Relaxed surfaces of RhNi7Se8As7S (P1)

Miller indices refer to the conventional cell with roughly a = 5.9 Å, b = 8.3 Å, c = 8.3 Å, alpha = 90.1°, beta = 90.0°, gamma = 90.1°. A slab's termination, or an adsorbate's site, needn't be the most stable one. Unless it was free, the lattice is the bulk crystal's, which may come from another functional.

A (100) slab (14 As, 14 Ni, 2 Rh, 2 S and 16 Se atoms), relaxed in RPBE with the first 24 atoms held:
48
Lattice="8.3826 0 0 -0.0142 8.4075 0 0 0 24.7056" pbc="T T F"
Se 5.449 0.119 5.871
Se 1.11 4.361 5.87
Se 4.268 5.376 5.892
S 0.043 1.238 6.054
Ni 2.021 2.219 6.723
Ni 2.145 6.376 6.73
Ni 6.41 2.156 6.762
Ni 6.288 6.453 6.755
Se 3.208 0.099 7.079
As 4.223 3.294 7.233
As 7.415 4.309 7.232
As 0.016 7.576 7.254
As 6.223 1.097 8.89
As 1.037 2.127 8.877
As 2.039 5.254 8.863
As 5.194 6.284 8.864
Rh 8.323 0.042 9.616
Ni 4.139 4.212 9.586
Ni 8.349 4.187 9.598
Ni 4.158 8.397 9.601
Se 3.057 2.109 10.323
Se 6.245 3.113 10.338
Se 7.214 6.264 10.317
Se 2.073 7.267 10.319
Se 5.159 8.395 11.845
S 8.332 0.959 11.927
Se 0.966 4.186 11.885
Se 4.166 5.184 11.879
Ni 2.046 2.07 12.577
Ni 6.29 2.068 12.587
Ni 2.06 6.303 12.628
Ni 6.253 6.288 12.635
Se 3.153 0.004 13.271
As 4.187 3.132 13.281
As 7.302 4.187 13.315
As 8.347 7.417 13.269
As 6.353 1.143 14.922
As 1.198 2.19 14.933
As 2.194 5.339 14.958
As 5.36 6.343 14.964
Rh 0.123 0.023 15.437
Ni 4.253 0.084 15.405
Ni 4.328 4.208 15.405
Ni 0.065 4.28 15.414
Se 6.426 3.244 16.248
Se 3.298 2.19 16.254
Se 7.474 6.324 16.292
Se 2.295 7.398 16.332

A (100) slab with H added as an adsorbate (14 As, 1 H, 14 Ni, 2 Rh, 2 S and 16 Se atoms), relaxed in RPBE with the first 24 atoms held:
49
Lattice="8.3826 0 0 -0.0142 8.4075 0 0 0 24.7056" pbc="T T F"
Se 5.449 0.119 5.871
Se 1.11 4.361 5.87
Se 4.268 5.376 5.892
S 0.043 1.238 6.054
Ni 2.021 2.219 6.723
Ni 2.145 6.376 6.73
Ni 6.41 2.156 6.762
Ni 6.288 6.453 6.755
Se 3.208 0.099 7.079
As 4.223 3.294 7.233
As 7.415 4.309 7.232
As 0.016 7.576 7.254
As 6.223 1.097 8.89
As 1.037 2.127 8.877
As 2.039 5.254 8.863
As 5.194 6.284 8.864
Rh 8.323 0.042 9.616
Ni 4.139 4.212 9.586
Ni 8.349 4.187 9.598
Ni 4.158 8.397 9.601
Se 3.057 2.109 10.323
Se 6.245 3.113 10.338
Se 7.214 6.264 10.317
Se 2.073 7.267 10.319
S 8.327 0.932 11.92
Se 0.97 4.174 11.884
Se 4.166 5.187 11.893
Se 5.153 8.395 11.857
Ni 2.029 2.06 12.582
Ni 6.285 2.061 12.607
Ni 2.047 6.293 12.611
Ni 6.273 6.293 12.629
As 4.173 3.126 13.293
As 7.305 4.182 13.318
As 8.348 7.416 13.268
Se 3.125 8.401 13.278
As 1.172 2.207 14.947
As 6.341 1.178 14.986
As 2.166 5.373 14.956
As 5.364 6.381 14.974
Ni 4.224 0.12 15.419
Ni 4.303 4.247 15.395
Ni 0.035 4.32 15.424
Rh 0.094 0.085 15.55
Se 3.281 2.232 16.252
Se 6.38 3.315 16.25
Se 2.266 7.413 16.339
Se 7.416 6.352 16.368
H 8.365 0.746 17

A (100) slab with H added as an adsorbate (14 As, 1 H, 14 Ni, 2 Rh, 2 S and 16 Se atoms), relaxed in RPBE with the first 24 atoms held:
49
Lattice="8.3826 0 0 -0.0142 8.4075 0 0 0 24.7056" pbc="T T F"
Se 5.449 0.119 5.871
Se 1.11 4.361 5.87
Se 4.268 5.376 5.892
S 0.043 1.238 6.054
Ni 2.021 2.219 6.723
Ni 2.145 6.376 6.73
Ni 6.41 2.156 6.762
Ni 6.288 6.453 6.755
Se 3.208 0.099 7.079
As 4.223 3.294 7.233
As 7.415 4.309 7.232
As 0.016 7.576 7.254
As 6.223 1.097 8.89
As 1.037 2.127 8.877
As 2.039 5.254 8.863
As 5.194 6.284 8.864
Rh 8.323 0.042 9.616
Ni 4.139 4.212 9.586
Ni 8.349 4.187 9.598
Ni 4.158 8.397 9.601
Se 3.057 2.109 10.323
Se 6.245 3.113 10.338
Se 7.214 6.264 10.317
Se 2.073 7.267 10.319
Se 5.173 8.391 11.848
S 8.331 0.951 11.929
Se 0.974 4.184 11.873
Se 4.164 5.186 11.876
Ni 2.056 2.083 12.595
Ni 6.287 2.067 12.575
Ni 6.253 6.279 12.627
Ni 2.067 6.296 12.652
Se 3.173 0.007 13.28
As 4.186 3.138 13.279
As 7.299 4.177 13.304
As 8.345 7.406 13.262
As 6.352 1.15 14.892
As 1.171 2.183 14.924
As 5.363 6.291 14.936
As 2.168 5.319 14.96
Rh 0.095 0.007 15.432
Ni 4.265 0.036 15.439
Ni 4.302 4.187 15.415
Ni 0.034 4.263 15.415
Se 3.234 2.209 16.26
Se 6.402 3.217 16.265
Se 7.447 6.309 16.294
Se 2.244 7.362 16.35
H 4.928 8.318 16.735

A (100) slab with H added as an adsorbate (14 As, 1 H, 14 Ni, 2 Rh, 2 S and 16 Se atoms), relaxed in RPBE with the first 24 atoms held:
49
Lattice="8.3826 0 0 -0.0142 8.4075 0 0 0 24.7056" pbc="T T F"
Se 2.289 7.399 5.849
Se 3.289 2.193 5.927
Se 6.42 3.247 5.924
Se 7.465 6.33 5.888
Rh 0.115 0.031 6.743
Ni 4.251 0.087 6.776
Ni 4.321 4.219 6.767
Ni 0.06 4.284 6.761
As 2.181 5.344 7.229
As 5.364 6.345 7.23
As 6.348 1.154 7.264
As 1.192 2.193 7.253
As 4.173 3.15 8.872
As 7.317 4.182 8.857
As 8.334 7.433 8.908
Se 3.129 8.39 8.894
Ni 2.022 2.066 9.617
Ni 6.3 2.078 9.606
Ni 2.033 6.305 9.58
Ni 6.27 6.291 9.58
S 8.336 0.958 10.273
Se 0.963 4.177 10.322
Se 4.153 5.191 10.302
Se 5.177 8.396 10.338
Se 3.043 2.076 11.909
Se 6.245 3.073 11.885
Se 7.192 6.235 11.877
Se 2.067 7.24 11.909
Ni 4.121 4.213 12.476
Rh 8.3 0.007 12.594
Ni 8.343 4.139 12.621
Ni 4.15 8.351 12.586
As 6.201 1.041 13.319
As 2.049 5.194 13.3
As 5.141 6.251 13.281
As 1.034 2.077 13.357
H 4.216 3.563 14.049
As -0.013 7.445 14.934
As 7.378 4.158 14.974
Se 3.155 8.363 15.145
Ni 6.254 6.295 15.419
Ni 6.423 1.98 15.546
Ni 2.115 6.221 15.472
Ni 1.971 2.05 15.6
As 4.231 3.019 15.606
S 0.03 1.038 16.224
Se 1.044 4.225 16.343
Se 5.434 8.349 16.343
Se 4.238 5.329 16.421

A (100) slab with S added as an adsorbate (14 As, 14 Ni, 2 Rh, 3 S and 16 Se atoms), relaxed in RPBE with the first 24 atoms held:
49
Lattice="8.3826 0 0 -0.0142 8.4075 0 0 0 24.7056" pbc="T T F"
Se 2.289 7.399 5.849
Se 3.289 2.193 5.927
Se 6.42 3.247 5.924
Se 7.465 6.33 5.888
Rh 0.115 0.031 6.743
Ni 4.251 0.087 6.776
Ni 4.321 4.219 6.767
Ni 0.06 4.284 6.761
As 2.181 5.344 7.229
As 5.364 6.345 7.23
As 6.348 1.154 7.264
As 1.192 2.193 7.253
As 4.173 3.15 8.872
As 7.317 4.182 8.857
As 8.334 7.433 8.908
Se 3.129 8.39 8.894
Ni 2.022 2.066 9.617
Ni 6.3 2.078 9.606
Ni 2.033 6.305 9.58
Ni 6.27 6.291 9.58
S 8.336 0.958 10.273
Se 0.963 4.177 10.322
Se 4.153 5.191 10.302
Se 5.177 8.396 10.338
Se 6.232 3.069 11.895
Se 7.208 6.227 11.877
Se 2.059 7.207 11.908
Se 3.041 2.082 11.951
Ni 4.11 4.201 12.449
Rh 8.303 0.007 12.61
Ni 8.343 4.131 12.624
Ni 4.134 8.32 12.603
As 6.197 1.035 13.315
As 2.077 5.14 13.299
As 5.142 6.195 13.261
As 1.031 2.084 13.397
As 7.334 4.174 14.934
As 8.342 7.458 14.935
Se 3.191 8.326 14.944
Ni 2.104 6.257 15.428
Ni 6.221 6.297 15.395
Ni 6.423 1.974 15.529
Ni 1.935 2.071 15.641
As 4.231 3.005 15.879
S 8.368 1.004 16.269
Se 0.947 4.346 16.314
Se 5.382 8.354 16.292
Se 4.219 5.422 16.459
S 3.138 2.153 17.591

A (100) slab with S added as an adsorbate (14 As, 14 Ni, 2 Rh, 3 S and 16 Se atoms), relaxed in RPBE with the first 24 atoms held:
49
Lattice="8.3826 0 0 -0.0142 8.4075 0 0 0 24.7056" pbc="T T F"
Se 5.449 0.119 5.871
Se 1.11 4.361 5.87
Se 4.268 5.376 5.892
S 0.043 1.238 6.054
Ni 2.021 2.219 6.723
Ni 2.145 6.376 6.73
Ni 6.41 2.156 6.762
Ni 6.288 6.453 6.755
Se 3.208 0.099 7.079
As 4.223 3.294 7.233
As 7.415 4.309 7.232
As 0.016 7.576 7.254
As 6.223 1.097 8.89
As 1.037 2.127 8.877
As 2.039 5.254 8.863
As 5.194 6.284 8.864
Rh 8.323 0.042 9.616
Ni 4.139 4.212 9.586
Ni 8.349 4.187 9.598
Ni 4.158 8.397 9.601
Se 3.057 2.109 10.323
Se 6.245 3.113 10.338
Se 7.214 6.264 10.317
Se 2.073 7.267 10.319
Se 0.935 4.152 11.93
Se 4.126 5.167 11.901
Se 5.105 8.379 11.884
S 8.31 0.946 11.962
Ni 2.009 2.006 12.436
Ni 6.243 2.056 12.61
Ni 1.995 6.286 12.632
Ni 6.231 6.278 12.652
Se 3.034 0.018 13.284
As 4.088 3.079 13.266
As 8.303 7.431 13.347
As 7.27 4.165 13.364
As 2.054 5.308 14.944
As 6.25 1.157 14.958
As 5.255 6.342 14.96
Ni 4.128 0.089 15.414
Ni 4.182 4.195 15.374
Ni 8.288 4.359 15.528
Rh 8.347 8.407 15.595
As 0.931 2.253 15.909
Se 6.252 3.317 16.283
Se 2.2 7.319 16.326
Se 3.377 2.177 16.421
Se 7.248 6.343 16.418
S 0.094 1.267 17.699

A (100) slab (14 As, 14 Ni, 2 Rh, 2 S and 16 Se atoms), relaxed in RPBE with the first 24 atoms held:
48
Lattice="8.3826 0 0 -0.0142 8.4075 0 0 0 24.7056" pbc="T T F"
Se 2.289 7.399 5.849
Se 3.289 2.193 5.927
Se 6.42 3.247 5.924
Se 7.465 6.33 5.888
Rh 0.115 0.031 6.743
Ni 4.251 0.087 6.776
Ni 4.321 4.219 6.767
Ni 0.06 4.284 6.761
As 2.181 5.344 7.229
As 5.364 6.345 7.23
As 6.348 1.154 7.264
As 1.192 2.193 7.253
As 4.173 3.15 8.872
As 7.317 4.182 8.857
As 8.334 7.433 8.908
Se 3.129 8.39 8.894
Ni 2.022 2.066 9.617
Ni 6.3 2.078 9.606
Ni 2.033 6.305 9.58
Ni 6.27 6.291 9.58
S 8.336 0.958 10.273
Se 0.963 4.177 10.322
Se 4.153 5.191 10.302
Se 5.177 8.396 10.338
Se 3.05 2.105 11.888
Se 6.244 3.106 11.865
Se 7.198 6.264 11.865
Se 2.079 7.263 11.891
Rh 8.307 0.035 12.574
Ni 4.123 4.211 12.609
Ni 8.341 4.186 12.609
Ni 4.146 8.384 12.559
As 6.203 1.063 13.265
As 1.012 2.125 13.293
As 2.038 5.252 13.332
As 5.158 6.302 13.29
As 8.367 7.57 14.935
As 4.19 3.291 14.951
As 7.383 4.31 14.952
Se 3.167 0.096 15.132
Ni 6.373 2.147 15.408
Ni 6.246 6.452 15.42
Ni 1.982 2.22 15.466
Ni 2.116 6.368 15.473
S 0.007 1.242 16.118
Se 5.409 0.119 16.306
Se 1.067 4.361 16.325
Se 4.241 5.366 16.295
